Relaxed structures: amorphous Sn76Ga14Zn10 oxide

A learned potential made each cell by melting and quenching, and DFT then relaxed it at 0 K.

A cell of the glass, with its volume free (Ga4O64Sn27Zn4), relaxed in r2SCAN+rVV10:
99
Lattice="10.7392 0 0 0 10.7392 0 0 0 10.7392" pbc="T T T"
O 0.23 2.088 0.007
O 2.616 7.841 0.112
Ga 1.947 5.255 0.195
Sn 9.022 9.105 0.204
O 9.668 7.104 0.371
O 2.75 10.541 0.394
O 5.922 0.349 0.51
O 3.812 5.412 0.467
Sn 2.082 1.724 0.567
O 0.255 9.396 0.568
O 7.773 4.74 1.158
O 7.351 8.109 1.184
O 3.926 2.228 1.336
Ga 8.24 6.511 1.338
O 1.952 3.755 1.357
O 4.683 8.078 1.472
O 1.35 6.369 1.633
O 8.972 10.367 1.715
Sn 3.8 4.144 2.128
Sn 5.511 1.374 2.199
Sn 2.738 7.788 2.262
Zn 0.432 10.333 2.303
O 1.31 1.324 2.418
O 7.61 1.843 2.493
O 10.32 3.95 2.651
Sn 8.309 3.63 2.752
Sn 6.118 8.487 2.818
O 3.659 5.998 3.036
O 9.105 6.576 3.022
O 2.217 9.575 2.994
Sn 0.222 5.855 3.138
O 6.228 10.463 3.124
O 5.368 3.311 3.164
Ga 1.038 2.833 3.332
Sn 8.284 10.696 3.518
O 6.371 6.683 3.804
O 2.696 3.567 3.912
O 4.095 0.989 3.96
O 1.265 7.349 3.979
O 4.338 8.427 4.032
O 10.241 10.59 4.041
O 7.786 8.771 4.072
O 7.911 4.545 4.403
Sn 4.548 6.501 4.743
Sn 3.159 10.062 4.73
Sn 8.28 6.997 4.853
O 0.153 2.629 5.001
Sn 4.251 2.743 4.969
O 10.569 5.48 5.067
O 8.039 0.818 5.248
Ga 10.63 0.84 5.507
O 4.997 4.658 5.625
O 1.772 0.475 5.818
O 6.072 2.323 5.773
O 2.788 5.95 5.889
Sn 1.058 7.156 6.002
O 9.844 8.031 6.047
Sn 7.107 4.065 6.182
O 2.535 8.608 6.153
O 4.736 10.175 6.186
Sn 6.524 0.42 6.484
Sn 10.571 4.025 6.516
O 7.627 6.095 6.472
O 5.174 7.104 6.64
O 3.638 2.31 6.867
O 8.794 3.316 6.893
O 9.822 0.463 7.129
O 7.34 9.425 7.053
Sn 4.02 5.49 7.428
O 0.405 5.798 7.421
Sn 4.197 8.692 7.516
Sn 9.26 9.349 7.608
Sn 2.207 1.135 7.718
O 0.654 2.617 7.749
O 6.119 4.177 7.968
Zn 7.205 6.889 8.241
O 5.947 1.082 8.339
O 3.086 10.052 8.46
O 3.446 7.033 8.582
O 0.439 8.278 8.555
Sn 4.766 2.735 8.75
O 3.451 4.256 8.761
O 0.841 0.238 8.902
O 8.629 5.367 8.895
O 8.652 8.005 8.978
Sn 10.072 1.606 9.077
Sn 10.248 6.5 9.193
O 5.265 8.8 9.3
O 3.151 1.758 9.449
O 8.827 10.569 9.502
O 8.371 2.52 9.629
Sn 7.298 4.277 9.818
O 6.247 6.172 9.82
O 0.57 5.037 9.893
Sn 1.638 9.36 9.876
Zn 7.163 1.038 9.986
Zn 4.472 10.451 10.166
O 5.847 3.089 10.433
Sn 4.576 7.168 10.364

A cell of the glass, with its volume free (Ga6O66Sn27Zn3), relaxed in r2SCAN+rVV10:
102
Lattice="10.8325 0 0 0 10.8325 0 0 0 10.8325" pbc="T T T"
Sn 8.876 2.906 0.516
O 0.241 2.953 0.535
O 1.256 5.777 0.546
Sn 9.145 9.852 0.508
Sn 4.401 8.043 0.556
O 9.37 0.998 0.733
Sn 1.084 7.91 0.72
O 0.324 9.867 0.745
O 4.352 5.966 0.769
O 6.991 10.336 0.758
O 7.143 5.686 0.893
O 6.986 2.941 1.189
Ga 5.678 4.612 1.374
O 2.437 0.635 1.497
Zn 0.483 0.985 1.492
Ga 0.326 4.563 1.509
O 9.339 4.46 1.709
O 2.815 8.549 1.736
Sn 5.707 1.545 1.759
O 4.591 3.214 2.285
O 5.614 8.075 2.263
O 8.76 9.151 2.359
O 4.85 10.682 2.451
O 0.402 7.146 2.614
Sn 6.767 9.632 2.721
Zn 7.99 5.487 2.793
Sn 2.955 10.203 3.034
O 7.041 0.791 3.214
O 10.578 1.736 3.206
O 5.917 5.334 3.236
O 0.788 4.377 3.272
O 0.935 9.835 3.367
O 3.252 5.773 3.61
Zn 4.621 7.179 3.65
Sn 10.172 8.48 3.725
O 8.632 7.057 4.033
Sn 4.449 4.153 4.125
O 8.358 3.973 4.234
Sn 1.366 6.07 4.238
O 2.529 0.979 4.283
O 3.67 8.882 4.413
Sn 10.224 3.322 4.476
Sn 0.551 0.506 4.642
O 5.854 2.788 4.779
O 7.005 9.354 4.824
Ga 6.346 1.039 4.919
O 9.789 10.05 4.936
O 0.647 7.724 5.175
O 3.03 3.397 5.449
O 4.746 0.34 5.524
O 5.443 7.434 5.6
Sn 7.471 7.373 5.645
O 0.252 4.809 5.665
O 0.083 2.006 5.812
Sn 7.113 3.97 5.892
O 5.222 4.909 5.893
O 2.397 6.107 6.135
O 7.656 1.027 6.158
Sn 4.651 9.283 6.168
Ga 8.41 10.164 6.17
Sn 3.188 1.505 6.257
O 8.026 5.666 6.484
O 1.778 10.792 6.497
O 9.044 3.375 6.791
Sn 1.782 4.32 6.928
Ga 1.375 7.752 6.939
O 8.55 8.429 6.915
Sn 4.328 6.308 7.046
O 3.291 8.165 7.231
O 9.428 0.05 7.567
O 1.943 2.483 7.627
O 6.006 9.565 7.605
O 6.696 3.118 7.653
O 10.72 6.666 7.663
O 4.297 1.429 7.942
Sn 9.532 4.967 7.923
Sn 8.468 1.846 8.034
Sn 0.563 0.17 8.062
O 5.928 6.487 8.106
O 0.542 9 8.183
O 3.23 5.132 8.288
O 0.538 4.406 8.609
Sn 9.601 8.016 8.687
O 10.422 1.706 8.939
Sn 5.437 2.517 9.096
O 8.548 6.275 9.094
O 6.979 1.059 9.25
O 8.642 3.51 9.45
O 8.376 9.414 9.53
O 1.85 0.712 9.602
Sn 1.205 2.702 9.587
Sn 6.333 9.896 9.558
Sn 6.699 6.026 9.837
O 5.534 4.283 10.07
O 2.7 7.482 10.184
Sn 2.937 5.415 10.286
O 6.114 7.943 10.309
O 4.375 9.808 10.318
O 2.816 3.46 10.415
O 10.105 7.802 10.649
Ga 3.284 0.419 10.715
O 4.785 1.548 10.785

A cell of the glass, with its volume free (Ga4O64Sn27Zn4), relaxed in r2SCAN+rVV10:
99
Lattice="10.7053 0 0 0 10.7053 0 0 0 10.7053" pbc="T T T"
O 6.859 5.446 0.006
Sn 5.14 9.552 0.081
Sn 8.231 0.929 0.246
O 9.635 10.329 0.185
Sn 2.344 7.178 0.273
O 8.482 7.743 0.451
O 8.275 2.923 0.576
O 2.469 3.055 0.575
O 9.81 5.135 0.804
O 4.471 0.658 0.937
Sn 3.862 4.503 1.136
O 3.7 8.525 1.078
O 1.108 8.531 1.315
O 1.888 0.406 1.467
Sn 8.094 6.012 1.457
O 10.561 2.135 1.594
O 2.097 5.714 1.602
Zn 7.899 8.923 1.932
O 5.957 9.076 1.892
O 7.139 0.695 1.955
Ga 9.402 3.398 2.103
Sn 1.63 2.324 2.35
O 6.121 3.356 2.431
Sn 5.258 1.588 2.514
Sn 2.707 9.619 2.489
O 4.743 5.636 2.586
O 3.568 3.072 2.826
O 7.332 7.155 2.9
O 9.175 9.953 2.876
O 8.422 4.752 2.988
Sn 5.346 7.5 3.01
Ga 1.19 5.927 3.154
O 0.64 4.147 3.411
O 4.063 0.186 3.54
O 3.414 8.035 3.507
O 8.706 2.38 3.69
O 10.545 7.017 3.674
Zn 10.507 8.951 3.702
Sn 8.094 0.494 3.913
O 1.405 9.917 3.982
Sn 7.124 3.625 4.131
Zn 3.929 4.533 4.233
O 6.271 1.454 4.371
O 1.501 1.996 4.398
O 2.447 5.855 4.556
O 6.821 9.593 4.563
O 5.345 7.403 5.097
Sn 2.24 0.403 5.346
O 5.51 4.116 5.292
Sn 1.053 3.943 5.422
Sn 5.21 10.647 5.374
Ga 10.145 6.949 5.532
Sn 3.237 7.535 5.503
O 9.597 8.804 5.564
O 8.225 6.587 5.761
O 3.498 9.551 5.828
O 8.733 0.633 5.898
O 8.076 3.856 5.934
O 3.945 1.369 5.995
O 2.954 3.898 6.037
O 1.252 7.914 6.14
Sn 7.079 8.244 6.11
O 0.043 5.42 6.346
O 10.637 2.765 6.622
O 1.041 0.3 6.919
Sn 4.605 3.094 6.909
O 5.941 9.778 7.031
O 6.373 1.803 7.11
Sn 8.549 2.276 7.093
Sn 9.862 10.051 7.144
Sn 7.618 5.332 7.268
O 3.365 6.983 7.468
O 6.48 6.952 7.676
O 8.223 8.974 7.739
Sn 1.57 7.784 8.082
Sn 0.93 1.993 8.204
O 5.79 4.4 8.157
O 3.148 2.552 8.331
Ga 6.193 0.347 8.401
O 9.606 1.069 8.375
O 8.429 3.845 8.537
Zn 4.787 6.42 8.735
O 8.861 6.364 8.659
O 0.086 9.083 8.668
O 4.52 0.116 9.219
O 0.56 3.546 9.322
Sn 7.605 7.958 9.368
O 7.006 1.672 9.515
Sn 10.17 5.091 9.537
O 0.98 6.466 9.507
O 1.674 0.825 9.639
O 2.414 8.745 9.637
O 5.643 7.863 9.853
Sn 6.798 3.623 9.965
O 7.056 9.998 9.981
Sn 3.509 1.707 10.131
O 3.744 5.856 10.323
Sn 0.812 9.971 10.556
O 4.958 3.187 10.682

A cell of the glass, with its volume free (Ga6O66Sn27Zn3), relaxed in r2SCAN+rVV10:
102
Lattice="10.9055 0 0 0 10.9055 0 0 0 10.9055" pbc="T T T"
Sn 8.184 3.872 0.062
O 6.788 5.381 0.077
Sn 1.304 9.701 0.424
O 1.629 2.833 0.454
Sn 9.629 0.859 0.575
O 9.98 2.863 0.584
O 7.584 2.005 0.731
O 8.552 7.323 0.67
O 5.118 8.718 0.786
O 3.811 4.239 0.878
O 0.583 7.938 0.949
Sn 6.865 9.752 1.191
O 0.537 0.308 1.509
O 3.444 1.268 1.527
Zn 5.759 2.041 1.644
O 10.839 5.489 1.682
O 8.71 10.423 1.726
O 2.764 9.375 1.826
Sn 7.358 6.49 2.007
O 8.257 4.494 2.052
O 2.737 6.498 2.099
Ga 4.09 7.839 2.106
Sn 1.638 1.877 2.203
O 5.8 0.155 2.277
O 5.346 6.382 2.314
Sn 3.974 4.828 2.749
Sn 0.851 7.003 2.795
O 7.23 8.488 2.776
Sn 3.906 10.727 2.943
O 10.731 2.257 3.005
O 5.601 3.496 2.981
Sn 10.096 4.184 2.986
O 10.015 7.763 3.291
O 2.642 3.284 3.424
O 4.387 8.852 3.71
O 2.155 0.596 3.794
Sn 8.839 9.2 3.897
O 7.643 5.928 3.963
Sn 7.09 3.925 4.222
O 0.435 5.338 4.172
O 8.959 3.206 4.367
O 8.068 0.236 4.47
O 1.78 7.676 4.544
O 4.596 0.974 4.6
O 3.749 5.689 4.551
O 10.486 10.261 4.599
Sn 9.91 1.277 4.76
Sn 2.824 2.04 5.056
Sn 3.696 8.011 5.393
O 0.605 2.358 5.539
Sn 6.367 0.661 5.612
Ga 7.053 6.749 5.647
O 8.327 8.104 5.595
O 6.768 2.559 5.715
Zn 0.847 9.293 5.724
O 6.321 4.95 5.754
Sn 1.18 6.076 5.897
O 6.031 9.709 6.131
O 5.319 7.22 6.213
O 2.759 9.469 6.309
O 3.521 3.459 6.378
Sn 4.426 5.264 6.43
O 10.895 7.547 6.443
O 2.664 1.174 6.844
O 9.447 1.404 6.816
O 8.985 4.589 6.8
O 2.894 6.592 6.819
Sn 10.358 3.287 7.022
O 1.092 4.5 7.112
Zn 7.215 3.876 7.298
Sn 9.231 7.633 7.504
O 0.662 10.281 7.525
O 7.541 6.589 7.647
O 6.496 0.8 7.788
O 8.549 9.546 7.894
Sn 2.341 2.799 8.003
O 5.39 4.782 8.112
Sn 6.471 9.678 8.106
Sn 2.636 10.453 8.118
Sn 9.931 0.046 8.345
O 4.497 9.81 8.575
O 0.379 2.667 8.739
O 7.409 3.347 9.156
O 10.249 7.698 9.157
Sn 6.152 6.152 9.268
O 6.187 8.107 9.322
O 2.691 1.202 9.353
O 3.217 3.832 9.38
O 8.881 1.18 9.572
Sn 6.808 1.5 9.659
O 2.47 9.177 9.813
O 9.627 4.895 10.008
O 4.171 6.657 9.955
Ga 4.324 8.549 9.974
O 6.816 10.435 10.196
O 10.673 10.448 10.194
O 1.182 5.493 10.271
Ga 0.334 3.78 10.355
Ga 2.997 5.341 10.504
O 5.204 2.051 10.649
Ga 3.418 2.412 10.747
Sn 10.315 6.645 10.792

A cell of the glass, with its volume free (Ga6O66Sn27Zn3), relaxed in r2SCAN+rVV10:
102
Lattice="10.8582 0 0 0 10.8582 0 0 0 10.8582" pbc="T T T"
O 8.443 5.335 0.229
Sn 4.743 8.467 0.263
Sn 2.065 4.521 0.591
O 6.204 6.841 0.694
O 7.505 0.284 0.992
O 10.81 7.164 0.992
Sn 0.357 10.654 1.045
O 4.375 10.677 1.05
O 3.078 6.103 1.061
Sn 8.764 1.948 1.312
Sn 6.694 4.883 1.351
Zn 5.756 1.241 1.5
O 6.921 2.896 1.557
O 2.701 2.91 1.651
Sn 9.915 5.466 1.793
O 1.654 9.388 1.828
O 10.747 1.558 1.93
O 4.277 8.33 2.143
O 0.9 4.624 2.313
O 9.939 9.701 2.318
O 5.112 4.881 2.444
O 9.318 3.616 2.461
O 7.989 5.834 2.631
Zn 3.321 10.144 2.59
Ga 1.267 2.431 2.872
Sn 3.923 6.462 2.867
Sn 0.448 8.206 2.971
Zn 4.053 3.417 3.121
O 8.335 1.306 3.315
O 5.015 1.808 3.265
O 2.151 0.872 3.501
Sn 8.36 10.114 3.538
O 10.457 6.437 3.617
O 2.124 7.195 3.605
O 8.492 8.175 3.773
O 6.359 10.225 3.781
Ga 8.452 3.048 3.997
O 3.236 4.889 4.111
Sn 1.314 5.387 4.234
O 5.477 7.036 4.153
O 0.834 3.362 4.523
Sn 7.545 6.539 4.456
O 3.847 9.865 4.503
O 7.126 4.252 4.654
O 0.725 9.438 4.655
Sn 5.58 1.055 4.943
Sn 5.452 8.828 5.095
Sn 2.333 0.01 5.311
O 8.988 10.439 5.476
O 9.312 2.975 5.708
O 3.807 1.41 5.932
O 8.632 5.735 6.008
O 7.025 7.9 5.969
O 7.011 1.986 6.081
O 0.968 6.142 6.088
O 0.778 0.882 6.235
O 6.018 10.499 6.3
Sn 0.291 2.825 6.433
Ga 7.805 3.948 6.367
Sn 10.689 9.708 6.422
O 2.149 3.543 6.907
Ga 10.046 6.401 6.917
Sn 7.832 0.275 6.986
O 1.94 9.566 7.042
O 4.702 8.515 7.064
Ga 3.556 2.463 7.449
O 3.595 6.14 7.415
O 10.244 8.119 7.482
O 10.685 4.733 7.692
Ga 6.433 8.206 7.713
Sn 1.829 5.315 7.817
O 9.857 10.837 7.897
O 5.033 3.473 8.001
O 7.767 9.425 8.12
O 7.859 3.915 8.186
Sn 3.075 8.272 8.196
O 2.661 1.237 8.529
O 10.728 2.491 8.457
O 6.519 6.54 8.549
O 7.269 0.986 8.798
O 1.48 7.071 8.872
Sn 4.704 5.412 8.986
Sn 0.479 0.708 9.072
O 9.385 6.362 9.057
Sn 6.557 2.793 9.374
Sn 9.586 4.189 9.373
O 2.805 4.507 9.508
O 4.125 7.212 9.677
O 3.583 9.589 9.681
Sn 10.701 7.8 9.826
O 0.682 9.615 9.953
Sn 7.947 10.315 10.049
O 6.375 8.981 10.107
Sn 7.633 7.034 10.177
Sn 3.521 0.645 10.269
O 8.479 2.813 10.346
O 5.893 4.473 10.305
O 5.129 1.79 10.381
O 8.916 8.562 10.502
O 9.752 0.504 10.588
O 1.601 1.011 10.802
O 0.125 4.515 10.776
